Relaxed point defects in Al2BiAs (I-42d)

Each is one defect in a periodic cell, named by the atoms that it adds and removes. Nearby atoms may have rearranged, and its site needn't be the most stable one. Unless it was free, the lattice is the bulk crystal's, which may come from another functional.

One interstitial As atom (Al24As13Bi12, charge -3), loosely relaxed in r2SCAN:
49
Lattice="3.0114 -9.0343 -5.9771 3.0114 9.0343 -5.9771 9.0343 -3.0114 5.9771" pbc="T T T"
Bi 5.952 -0.198 -11.746
Bi 6.233 -2.843 -8.752
Al 4.5 -4.788 -7.708
Al 4.854 0.954 -7.694
Al 7.729 -1.129 -7.339
Bi 3.284 2.7 -6.486
As 6.042 -6.018 -6.087
Bi 3.031 -3.066 -6.001
As 5.978 6.043 -5.99
Bi 9.066 -2.93 -5.886
As 6.151 -0.026 -5.875
As 11.994 0.003 -5.822
Al 4.44 4.474 -4.668
Al 4.811 -7.552 -4.593
Al 13.176 -5.014 -4.473
Al 7.312 -4.543 -4.502
Al 4.711 -1.507 -4.473
Al 7.345 1.555 -4.401
Al 10.792 -1.53 -4.291
As 5.86 3.076 -3.161
Bi 3.131 -6.066 -3.062
Bi 2.953 0.1 -3.093
As 6.122 -8.94 -2.985
Bi 9.14 -6.009 -3.024
As 12.133 -3.21 -3.033
As 6.001 -3.04 -2.981
As 11.994 3 -2.868
Bi 9.037 0.027 -2.847
Al 7.243 4.509 -1.741
Al 4.547 1.726 -1.572
Al 7.634 -7.684 -1.467
Al 4.504 -4.307 -1.452
Al 1.504 -1.631 -1.504
Al 10.548 -4.257 -1.419
Al 7.478 -1.733 -1.448
Al 10.444 -10.485 -1.187
Al 10.458 1.765 -1.204
As 8.634 3.223 -0.325
Bi 6.079 -5.986 0.048
Bi 6.054 0.087 0.011
As 9.048 -2.935 0.058
As 10.5 1.393 1.309
Al 4.304 -1.443 1.438
Al 10.331 -1.16 1.393
Al 8.005 1.504 1.48
Al 10.316 -7.504 1.603
Al 7.781 -4.459 1.587
Bi 5.986 -2.92 2.977
As 8.787 -0.232 3.234

One interstitial Bi atom (Al24As12Bi13, charge +1), loosely relaxed in r2SCAN:
49
Lattice="3.0114 -9.0343 -5.9771 3.0114 9.0343 -5.9771 9.0343 -3.0114 5.9771" pbc="T T T"
Bi 6.014 -0.016 -11.931
As 9.03 -0.074 -9.022
Bi 5.361 -2.657 -8.356
Al 4.637 1.261 -7.553
Al 7.544 -1.264 -7.453
Al 4.306 -4.9 -7.3
As 6.012 -6.055 -5.974
Bi 9.062 -2.984 -6.039
As 6.046 0.034 -5.957
As 12.033 -0.019 -5.998
Bi 9.036 2.974 -6.011
Bi 3.251 5.702 -5.041
Al 5.339 4.084 -4.937
Al 7.392 -4.53 -4.577
Al 4.747 -7.561 -4.481
Al 4.751 -1.513 -4.521
Al 10.65 -1.388 -4.485
Al 13.076 -4.386 -4.443
Al 7.279 1.546 -4.438
As 6.177 -2.969 -3.139
Bi 3.061 -5.998 -3.037
Bi 9.003 -6.03 -2.974
As 11.902 -2.839 -2.969
Bi 3.021 -0.052 -2.993
As 12.029 3.004 -2.955
Bi 9.051 5.956 -3.03
Bi 9.033 0.123 -2.946
As 6.001 2.978 -2.914
Al 4.761 -4.311 -1.699
Al 10.482 -10.379 -1.509
Al 7.505 -7.799 -1.516
Al 10.508 -4.279 -1.498
Al 1.54 -1.775 -1.496
Al 7.557 -1.681 -1.527
Al 4.455 1.685 -1.494
Al 7.502 4.325 -1.523
Al 10.526 1.835 -1.377
As 3.305 -3.048 -0.239
Bi 11.963 -0.203 -0.087
As 9.001 -3.017 -0.015
Bi 6.013 -0.007 -0.026
As 8.885 3.05 0.028
Bi 11.916 -6.025 0.103
Al 7.758 -4.566 1.46
Al 4.353 -1.56 1.462
Al 7.679 1.499 1.517
Al 10.227 -7.574 1.555
Al 10.272 -1.6 1.568
As 8.969 -0.052 2.981

One interstitial Bi atom (Al24As12Bi13, charge +3), relaxed in r2SCAN:
49
Lattice="3.0114 -9.0343 -5.9771 3.0114 9.0343 -5.9771 9.0343 -3.0114 5.9771" pbc="T T T"
Bi 6.014 0.022 -9.19
Bi 6.043 -3.136 -9.029
Al 4.416 -4.728 -7.489
Al 7.643 -1.441 -7.333
Al 4.361 1.449 -7.336
As 6.122 -5.89 -6.122
As 5.98 -0.004 -5.997
Bi 9.15 -3.132 -5.933
Al 4.909 -7.366 -4.651
Al 13.229 -4.664 -4.697
Al 4.808 4.478 -4.581
Al 7.324 -4.496 -4.466
Al 4.707 -1.511 -4.48
Al 10.769 -1.469 -4.531
Al 7.327 1.488 -4.529
As 6.046 -9.065 -3.052
As 12.037 -3.003 -3.058
As 6.023 2.983 -3.078
Bi 9.036 -6.026 -3.025
Bi 3.004 -5.868 -3.049
As 6.034 -2.989 -3.028
Bi 2.993 0.035 -3.028
Bi 9.014 -0.044 -3.049
Al 10.451 -10.255 -1.603
Al 1.612 -1.851 -1.623
Al 4.549 1.725 -1.564
Al 10.513 1.707 -1.627
Al 7.523 4.281 -1.628
Al 7.52 -7.717 -1.526
Al 4.638 -4.292 -1.487
Al 10.536 -4.314 -1.523
Al 7.52 -1.718 -1.514
As 8.952 2.916 -0.165
As 9.004 -9.04 -0.067
As 3.056 -3.054 -0.067
As 9.037 -3.007 -0.064
Bi 6.006 0.012 -0.051
Bi 6.046 -6.046 -0.01
Bi 12.038 -5.996 -0.021
Bi 11.906 0.109 0.061
Al 10.254 -7.494 1.368
Al 7.778 -4.509 1.428
Al 4.317 -1.529 1.412
Al 7.7 1.503 1.445
Al 10.25 -1.528 1.487
As 9.031 -6.035 2.92
Bi 6.034 -3.026 2.908
As 8.99 0.022 2.933
Bi 9.124 -2.979 5.68

One interstitial Bi atom (Al24As12Bi13, charge -1), loosely relaxed in r2SCAN:
49
Lattice="3.0114 -9.0343 -5.9771 3.0114 9.0343 -5.9771 9.0343 -3.0114 5.9771" pbc="T T T"
Bi 6.034 -2.904 -8.884
Al 4.785 1.003 -7.712
Al 4.459 -4.759 -7.509
Al 7.509 -1.17 -7.418
Bi 4.002 3.408 -7.058
As 6.07 -6.016 -6.083
Bi 8.963 -2.939 -5.956
Bi 8.956 3.015 -5.967
As 6.024 -0.027 -5.877
As 11.917 0.013 -5.839
Al 4.933 -7.666 -4.677
Al 4.693 4.536 -4.573
Al 13.258 -4.578 -4.476
Al 7.28 -4.512 -4.49
Al 4.664 -1.56 -4.491
Al 10.661 -1.506 -4.372
Al 7.278 1.532 -4.441
Bi 3.257 -6.125 -3.265
As 5.967 3.065 -3.057
As 6.066 -9.01 -2.958
Bi 9.021 -6.024 -3.006
As 12.002 -3.072 -3
As 5.969 -3.03 -2.994
Bi 2.955 -0.045 -2.999
As 11.938 3.067 -2.983
Bi 8.968 0.019 -2.904
Bi 8.996 6.059 -2.948
Al 4.51 1.741 -1.605
Al 4.446 -4.321 -1.508
Al 10.524 -4.337 -1.464
Al 1.477 -1.757 -1.477
Al 7.438 -1.722 -1.489
Al 7.383 4.399 -1.51
Al 7.521 -7.693 -1.446
Al 10.458 1.742 -1.414
Al 10.385 -10.355 -1.274
As 8.908 -3.093 -0.067
As 8.879 3.101 -0.061
Bi 11.962 -6.102 0.041
As 3.046 -2.925 0.047
Bi 5.997 0.058 -0.026
Bi 12.016 5.956 0.03
Bi 11.039 0.558 1.059
Al 7.648 -4.497 1.496
Al 4.342 -1.438 1.52
Al 7.758 1.489 1.491
Al 10.245 -7.593 1.663
Al 9.994 -1.749 1.662
As 8.79 -0.076 3.172

One interstitial Bi atom (Al24As12Bi13, charge -3), loosely relaxed in r2SCAN:
49
Lattice="3.0114 -9.0343 -5.9771 3.0114 9.0343 -5.9771 9.0343 -3.0114 5.9771" pbc="T T T"
Al 6.948 0.801 -9.474
Bi 5.951 -2.9 -8.924
As 9.059 -0.156 -8.726
Al 5.009 0.644 -7.877
Bi 4.683 3.278 -7.637
Al 4.493 -4.692 -7.498
Al 7.402 -1.287 -7.287
As 6.012 -6.027 -6.148
Bi 8.933 3.036 -5.99
Bi 15.006 -3.007 -5.919
Bi 8.913 -3.033 -5.827
As 11.971 0.026 -5.821
As 5.939 -0.093 -5.727
Al 13.204 -4.534 -4.556
Al 7.102 -4.587 -4.473
Al 7.3 1.511 -4.458
Al 4.687 4.639 -4.451
Al 4.615 -1.647 -4.401
Al 10.696 -1.521 -4.398
Bi 3.92 -5.625 -4.008
As 6.029 3.092 -3.078
Bi 8.895 -6.039 -2.967
As 11.947 -3.095 -2.999
Bi 2.958 -0.024 -2.961
As 11.938 3.113 -2.976
As 5.998 -2.998 -2.874
Bi 9.035 0.055 -2.914
Bi 8.976 6.136 -2.923
Al 4.324 -4.375 -1.558
Al 4.497 1.842 -1.635
Al 10.412 -4.279 -1.498
Al 7.457 -1.624 -1.464
Al 7.381 4.426 -1.47
Al 7.489 -7.746 -1.377
Al 1.425 -1.693 -1.437
Al 10.447 1.849 -1.421
Al 10.471 -10.242 -1.333
Bi 11.862 -6.026 -0.015
As 8.898 -2.993 -0.005
As 2.988 -2.923 0.042
Bi 5.918 0.099 -0.027
As 8.833 3.065 -0.039
Bi 11.587 0.322 0.49
Al 7.598 -4.452 1.529
Al 4.245 -1.415 1.528
Al 7.65 1.53 1.519
Al 10.139 -1.612 1.619
Al 10.289 -7.639 1.761
As 8.901 0.012 3.053

One interstitial Bi atom (Al24As12Bi13, charge +2, atomic moments summing to 0.5 μB), loosely relaxed in r2SCAN:
49
Lattice="3.0114 -9.0343 -5.9771 3.0114 9.0343 -5.9771 9.0343 -3.0114 5.9771" pbc="T T T"
Bi 6.011 0.022 -11.921
As 9.035 -0.045 -8.987
Bi 5.518 -2.739 -8.47
Al 4.644 1.25 -7.563
Al 7.581 -1.245 -7.419
Al 4.356 -4.907 -7.345
As 6.014 -6.055 -5.96
Bi 9.044 -3.008 -5.987
As 6.047 0.028 -5.956
As 12.03 -0.009 -5.993
Bi 9.024 2.987 -5.991
Bi 3.229 5.761 -5.266
Al 5.342 3.929 -4.983
Al 4.758 -7.546 -4.454
Al 7.341 -4.528 -4.52
Al 4.754 -1.517 -4.522
Al 10.668 -1.401 -4.493
Al 13.083 -4.351 -4.414
Al 7.275 1.546 -4.431
As 6.108 -2.973 -3.074
Bi 3.043 -5.99 -3.039
Bi 9.001 -6.026 -2.974
Bi 3.05 -0.014 -3.017
Bi 8.993 0.063 -2.964
Bi 9.053 5.956 -3.01
As 11.899 -2.842 -2.944
As 6.002 2.984 -2.879
Al 4.672 -4.318 -1.629
Al 1.543 -1.703 -1.556
Al 10.467 -10.363 -1.511
Al 7.509 -7.775 -1.499
Al 10.502 -4.289 -1.497
Al 7.526 -1.704 -1.49
Al 4.469 1.681 -1.459
Al 10.496 1.801 -1.501
Al 7.522 4.332 -1.49
As 3.197 -3.026 -0.137
Bi 11.951 -0.21 -0.101
Bi 11.985 -6.014 0.031
As 9.01 -3.02 -0.012
Bi 6.002 -0.023 0.007
As 8.939 3.033 0.049
Al 10.271 -7.55 1.495
Al 7.754 -4.551 1.46
Al 4.339 -1.547 1.525
Al 7.682 1.494 1.524
Al 10.255 -1.597 1.574
As 9.049 -6.022 2.976
As 8.968 -0.051 2.986

One interstitial Bi atom (Al24As12Bi13, charge -2, atomic moments summing to 0.6 μB), loosely relaxed in r2SCAN:
49
Lattice="3.0114 -9.0343 -5.9771 3.0114 9.0343 -5.9771 9.0343 -3.0114 5.9771" pbc="T T T"
Al 6.971 0.676 -9.52
Bi 5.918 -2.896 -8.939
As 9.082 -0.202 -8.719
Al 5.018 0.586 -7.919
Bi 4.779 3.223 -7.678
Al 4.452 -4.631 -7.467
Al 7.404 -1.308 -7.281
As 6.018 -5.881 -6.098
Bi 14.992 -3.045 -5.96
Bi 8.921 3.03 -5.975
Bi 8.95 -3.011 -5.83
As 11.994 0.018 -5.839
As 5.936 -0.085 -5.742
Al 13.177 -4.529 -4.574
Al 7.187 -4.515 -4.426
Al 4.623 -1.601 -4.375
Al 10.712 -1.501 -4.4
Al 7.256 1.534 -4.444
Al 4.697 4.654 -4.443
Bi 3.945 -5.76 -4.041
As 11.929 -3.105 -3.001
As 5.963 3.081 -3.025
As 11.936 3.101 -3.001
Bi 8.893 -6.04 -2.92
As 5.987 -2.977 -2.866
Bi 2.939 0.008 -2.945
Bi 9.012 0.062 -2.937
Bi 8.984 6.108 -2.933
Al 4.355 -4.4 -1.587
Al 10.415 -4.277 -1.468
Al 1.425 -1.717 -1.46
Al 7.451 -1.607 -1.456
Al 4.444 1.824 -1.536
Al 10.392 1.894 -1.471
Al 7.375 4.417 -1.474
Al 10.481 -10.256 -1.364
Al 7.471 -7.759 -1.361
As 8.91 -2.961 0.002
As 2.998 -2.943 0.015
Bi 5.907 0.091 0.01
As 8.801 3.054 -0.022
Bi 11.858 -5.999 0.054
Bi 11.623 0.376 0.393
Al 7.613 -4.448 1.509
Al 4.248 -1.458 1.526
Al 7.622 1.537 1.546
Al 10.161 -1.562 1.603
Al 10.289 -7.649 1.753
As 8.92 0.041 3.056

One interstitial Al atom (Al65As32Bi32, charge +3), relaxed in r2SCAN:
129
Lattice="0 -12.0457 -11.9543 -12.0457 0 -11.9543 12.0457 0 -11.9543" pbc="T T T"
As -3.003 -12.026 -32.845
Al -1.487 -10.719 -31.378
As -6.021 -12.043 -29.875
As -0.009 -12.031 -29.873
Al -4.73 -10.535 -28.394
Al 1.327 -10.541 -28.402
Al -1.262 -7.529 -28.416
As 0 -9.058 -26.916
Al 1.683 -7.921 -25.553
Al -1.501 -4.283 -25.524
Al -1.492 -10.361 -25.417
Al -7.525 -10.319 -25.407
Al 4.558 -10.349 -25.424
Al -4.5 -7.765 -25.424
Bi 0.112 -6.041 -24.029
Bi -6.008 -12.037 -23.928
As -2.997 -9.051 -23.938
As 3.06 -9.069 -23.887
As -9.028 -9.039 -23.909
As -2.988 -3.007 -23.875
Al -4.276 -10.561 -22.428
Al 1.732 -10.574 -22.429
Al -10.312 -10.523 -22.407
Al 7.77 -10.522 -22.41
Al -1.681 -7.616 -22.449
Al -7.766 -7.523 -22.419
Al 4.348 -7.53 -22.421
Al -4.493 -4.517 -22.416
Al -1.542 -4.526 -22.419
Al 1.82 -4.524 -22.421
Al -1.687 -1.409 -22.39
Bi -6.004 -9.025 -20.967
As -2.991 -6.027 -20.961
As -8.993 -12.022 -20.933
Bi 0.051 -9.036 -20.913
Bi 6.039 -9.044 -20.909
As 3.045 -6.041 -20.918
Bi 0.099 -3 -20.825
Al -1.491 -10.767 -19.454
Al 4.528 -10.763 -19.429
Al -7.481 -10.735 -19.425
Al -4.578 -7.367 -19.353
Al -10.531 -7.307 -19.439
Al 1.544 -7.315 -19.416
Al 7.544 -7.306 -19.435
Al -7.549 -4.746 -19.415
Al 4.566 -4.738 -19.45
Al -4.511 -1.264 -19.409
Al -1.498 -4.749 -19.313
Al 1.669 -1.134 -19.281
As -5.997 -12.044 -17.938
As 0.014 -12.033 -17.946
Bi -9.018 -9.026 -17.948
Bi -2.964 -9.038 -17.93
Bi 3.031 -9.045 -17.926
Bi 9.035 -9.026 -17.924
As 0.034 -6.053 -17.909
As -6.031 -6.002 -17.91
As 6.039 -6.028 -17.934
Bi 3.03 -3.055 -17.927
Bi -3.023 -2.993 -17.911
Al -10.759 -4.514 -16.474
Al 7.323 -4.502 -16.472
Al 4.748 -1.492 -16.46
Al -4.722 -10.537 -16.447
Al 1.293 -10.537 -16.442
Al -7.294 -7.554 -16.435
Al -1.27 -7.537 -16.405
Al 4.749 -7.53 -16.446
Al -4.726 -4.523 -16.41
Al 1.286 -4.52 -16.411
Al -7.301 -1.513 -16.434
Al -1.27 -1.514 -16.419
Bi -2.965 -12.042 -14.959
Bi 3.026 -12.037 -14.955
Bi -9.018 -5.992 -14.962
Bi 3.018 -6.04 -14.952
Bi 9.028 -6.04 -14.976
As 6.014 -3.028 -14.968
Bi -3.016 -0.008 -14.957
As -5.994 -9.039 -14.94
As 0.014 -9.049 -14.928
As 6.028 -9.035 -14.946
Bi -2.992 -6.021 -14.935
As -6.013 -3.009 -14.936
As 0.009 -3.012 -14.933
Bi 3.027 -0.014 -14.945
Al -4.49 -7.75 -13.452
Al 4.489 -4.288 -13.472
Al -10.499 -1.725 -13.466
Al 7.473 -1.667 -13.533
Al -1.497 -10.315 -13.431
Al 1.514 -7.749 -13.444
Al -7.493 -4.304 -13.435
Al -1.497 -4.297 -13.44
Al -4.499 -1.731 -13.447
Al 1.52 -1.73 -13.449
Bi 5.983 -6.059 -12.021
Bi -5.991 -6.027 -11.958
Bi 0.011 -6.023 -11.963
As -9.002 -2.998 -11.955
As -3.001 -3.013 -11.953
As 3.013 -3.017 -11.953
Bi -11.999 0 -11.973
Bi 0.008 -0.016 -11.96
As -2.995 -9.03 -11.946
Bi 6.043 -0.01 -11.917
Al -1.71 -7.512 -10.468
Al -4.273 -4.522 -10.465
Al 1.722 -4.523 -10.467
Al -7.702 -1.499 -10.461
Al -1.712 -1.516 -10.465
Al 4.274 -1.504 -10.467
Bi 0.009 -9.021 -8.976
As -2.999 -6.025 -8.969
As 3.016 -6.018 -8.97
Bi -5.992 -3.011 -8.976
Bi 0.01 -3.014 -8.974
As -2.994 -0.004 -8.977
As 3.017 0 -8.96
Bi 5.98 -2.966 -8.91
Al -1.488 -4.74 -7.492
Al -4.499 -1.285 -7.483
Al 1.502 -1.292 -7.484
As 0.011 -6.025 -5.991
Bi -2.992 -3.013 -6.003
Bi 3.018 -2.998 -5.979
Al -1.272 -1.507 -4.527
As 0.034 -2.986 -3.017

Bi in place of one Al atom (Al63As32Bi33, charge +2), relaxed in r2SCAN:
128
Lattice="0 -12.0457 -11.9543 -12.0457 0 -11.9543 12.0457 0 -11.9543" pbc="T T T"
Al -1.57 -10.859 -31.304
Bi 3.003 -9.048 -29.866
Al -4.725 -10.553 -28.4
Al 1.283 -10.54 -28.358
Al -1.268 -7.528 -28.371
Bi -3.01 -12.038 -26.887
As 0.001 -9.034 -26.875
As 6.013 -9.031 -26.882
Bi 3.009 -6.028 -26.892
As 0 -3.014 -26.892
Al -7.493 -10.342 -25.449
Al -1.51 -10.32 -25.389
Al 4.504 -10.318 -25.396
Al -4.497 -7.753 -25.407
Al 1.517 -7.75 -25.392
Al -1.506 -4.312 -25.4
Bi -6.012 -12.033 -23.909
Bi 0.003 -12.041 -23.905
As -3.009 -9.03 -23.895
As 3.012 -9.035 -23.894
As 8.998 -9.019 -23.901
Bi -0.004 -6.031 -23.908
As -3.023 -3.037 -23.903
As 3.013 -3.025 -23.904
Bi -10.428 -10.539 -22.388
Al -4.285 -10.54 -22.409
Al 1.726 -10.544 -22.41
Al 7.721 -10.546 -22.414
Al -7.709 -7.476 -22.391
Al -1.726 -7.523 -22.404
Al 4.296 -7.521 -22.417
Al -4.305 -4.542 -22.406
Al 1.725 -4.54 -22.424
Al -1.784 -1.556 -22.369
As -3.007 -12.042 -20.914
As 3.012 -12.043 -20.914
Bi -6.023 -9.038 -20.925
Bi 0.001 -9.033 -20.923
Bi 6.015 -9.031 -20.92
As -3.018 -6.031 -20.906
As 3.01 -6.024 -20.917
Bi 0 -3.027 -20.933
Bi 6.039 -3.013 -20.892
As 3.124 -0.168 -20.776
Bi 11.823 -8.892 -20.703
Al -1.498 -10.754 -19.431
Al 4.519 -10.761 -19.427
Al -7.476 -10.734 -19.372
Al -10.494 -7.257 -19.357
Al -4.532 -7.308 -19.416
Al 1.493 -7.305 -19.432
Al 7.512 -7.303 -19.44
Al 4.523 -4.752 -19.431
Al -7.52 -4.731 -19.412
Al -1.519 -4.734 -19.425
Al 1.454 -1.355 -19.36
Al -4.548 -1.311 -19.419
As 0.002 -12.042 -17.935
As 6.021 -12.043 -17.929
Bi -3.016 -9.038 -17.942
Bi 3.012 -9.026 -17.945
Bi 9.04 -9.002 -17.928
As -6.028 -6.024 -17.917
As -0.004 -6.01 -17.938
As 6.029 -6.021 -17.925
As 12.041 -6 -17.904
Bi -3.019 -3.012 -17.93
Bi 3.038 -3.037 -17.907
As -0.004 -0.019 -17.883
As 6.052 -0.001 -17.891
Al 1.283 -10.525 -16.464
Al -1.31 -7.509 -16.468
Al 4.744 -7.543 -16.455
Al -4.726 -10.512 -16.418
Al -7.309 -7.527 -16.429
Al -10.739 -4.504 -16.429
Al -4.741 -4.508 -16.436
Al 1.263 -4.509 -16.435
Al 7.312 -4.509 -16.435
Al -7.303 -1.513 -16.444
Al -1.308 -1.534 -16.408
Al 4.74 -1.501 -16.419
Bi 3.011 -12.028 -14.969
As -0.007 -9.008 -14.979
As 6.048 -9.028 -14.96
Bi 3.041 -5.999 -14.968
Bi -3.018 -6.018 -14.947
Bi 9.035 -6.021 -14.947
As -6.024 -3.004 -14.938
As -0.005 -3.02 -14.919
As 6.028 -3.01 -14.933
Bi 3.01 -0.007 -14.929
Bi 9.047 -0.026 -14.939
Al -1.582 -10.21 -13.524
Al -4.535 -7.722 -13.458
Al 1.465 -7.677 -13.518
Al -7.527 -4.302 -13.461
Al -10.469 -1.765 -13.505
Al -4.513 -1.723 -13.455
Al -1.53 -4.298 -13.445
Al 4.512 -4.28 -13.44
Al 1.504 -1.728 -13.436
Al 7.523 -1.731 -13.43
Bi 11.841 -0.116 -12.168
As 3.093 -8.89 -12.076
Bi 6.033 -6.019 -11.978
Bi 6.013 -0.002 -11.956
Bi -6.03 -6.009 -11.949
Bi 0.002 -6.006 -11.948
As -3.014 -2.998 -11.948
As 3.007 -3.01 -11.939
Al -1.788 -7.459 -10.514
Al -4.302 -4.504 -10.472
Al -7.698 -1.545 -10.497
Al -1.723 -1.492 -10.462
Al 4.293 -1.5 -10.452
Al 1.723 -4.506 -10.445
As 3.008 -6.015 -8.955
Bi -0.003 -2.999 -8.964
Bi 6.013 -3.025 -8.975
As 9.002 -0.011 -8.96
As -3.023 -5.992 -8.95
Al -1.493 -4.715 -7.466
Al -4.507 -1.27 -7.462
Al 1.507 -1.281 -7.473
Bi -3.011 -3.004 -5.972
Bi 3.012 -3.003 -5.979
Al -1.265 -1.512 -4.498
